Relaxed crystal structures

Th2In (I4/mcm), relaxed in r2SCAN:
{"group": "I4/mcm", "cell": {"a": 7.842, "c": 6.016}, "sites": [["Th", "8h", 0.1523, 0.6523, 0], ["In", "4a", 0, 0, 0.25]]}

Th2Zn (I4/mcm), relaxed in r2SCAN:
{"group": "I4/mcm", "cell": {"a": 7.665, "c": 5.497}, "sites": [["Th", "8h", 0.1582, 0.6582, 0], ["Zn", "4a", 0, 0, 0.25]]}

Th2Sn (I4/mcm), relaxed in r2SCAN:
{"group": "I4/mcm", "cell": {"a": 7.723, "c": 6.295}, "sites": [["Th", "8h", 0.1563, 0.6563, 0], ["Sn", "4a", 0, 0, 0.25]]}

Th2Sn (P63/mmc), relaxed in r2SCAN:
{"group": "P6_3/mmc", "cell": {"a": 5.616, "c": 6.624}, "sites": [["Th", "2a", 0, 0, 0], ["Th", "2d", "1/3", "2/3", 0.75], ["Sn", "2c", "1/3", "2/3", 0.25]]}

Th2Sb (I4/mcm), relaxed in r2SCAN:
{"group": "I4/mcm", "cell": {"a": 7.586, "c": 6.485}, "sites": [["Th", "8h", 0.1549, 0.6549, 0], ["Sb", "4a", 0, 0, 0.25]]}

Th2Sb (I4/mmm), relaxed in r2SCAN:
{"group": "I4/mmm", "cell": {"a": 4.608, "c": 17.367}, "sites": [["Th", "4c", 0, 0.5, 0], ["Th", "4e", 0, 0, 0.3277], ["Sb", "4e", 0, 0, 0.141]]}

Th2Be (I4/mcm), relaxed in r2SCAN:
{"group": "I4/mcm", "cell": {"a": 7.39, "c": 5.471}, "sites": [["Th", "8h", 0.1617, 0.6617, 0], ["Be", "4a", 0, 0, 0.25]]}

Th2Ga (I4/mcm), relaxed in r2SCAN:
{"group": "I4/mcm", "cell": {"a": 7.546, "c": 5.847}, "sites": [["Th", "8h", 0.1585, 0.6585, 0], ["Ga", "4a", 0, 0, 0.25]]}

Th2Os (I4/mcm), relaxed in r2SCAN:
{"group": "I4/mcm", "cell": {"a": 7.061, "c": 6.263}, "sites": [["Th", "8h", 0.1748, 0.6748, 0], ["Os", "4a", 0, 0, 0.25]]}
